Relaxed surfaces of ScGa3O6 (P21/m)

Miller indices refer to the conventional cell with roughly a = 12.5 Å, b = 3.1 Å, c = 5.9 Å, beta = 103.1°. A slab's termination, or an adsorbate's site, needn't be the most stable one. Unless it was free, the lattice is the bulk crystal's, which may come from another functional.

A (100) slab with H added as an adsorbate (Ga12HO24Sc4, net moment 0.3 μB), relaxed in r2SCAN with the first 26 atoms held:
41
Lattice="-6.2143 0 0 -3.1071 -5.8834 0 0 0 25.2807" pbc="T T F"
O -8.545 -4.851 6.234
O -5.438 -4.851 6.234
O -5.438 -2.356 6.262
O -2.33 -2.356 6.262
Ga -6.991 -3.608 6.511
Ga -3.884 -3.608 6.511
Ga -5.438 -0.655 7.041
Ga -2.33 -0.655 7.041
O -3.884 -0.642 8.071
O -0.777 -0.642 8.071
O -6.991 -3.64 8.408
O -3.884 -3.64 8.408
Ga -5.438 -3.588 9.401
Ga -2.33 -3.588 9.401
Sc -3.884 -0.694 10.168
Sc -0.777 -0.694 10.168
O -5.438 -1.991 10.263
O -2.33 -1.991 10.263
O -8.545 -5.119 10.421
O -5.438 -5.119 10.421
O -3.884 -0.468 12.36
O -0.777 -0.468 12.36
O -6.991 -3.596 12.518
O -3.884 -3.596 12.518
Sc -8.545 -4.894 12.613
Sc -5.438 -4.894 12.613
Ga -6.991 -2.003 13.389
Ga -3.884 -1.99 13.385
O -5.439 -1.954 14.417
O -2.328 -1.952 14.416
O -8.53 -4.978 14.707
O -5.454 -4.977 14.707
Ga -3.885 -4.881 15.653
Ga -6.992 -4.961 15.793
Ga -5.367 -2.088 16.326
Ga -2.4 -2.087 16.325
O -6.992 -3.205 16.546
O -3.883 -3.315 16.61
O -3.884 -0.778 16.608
O -0.782 -0.601 16.736
H -0.78 -0.384 17.684
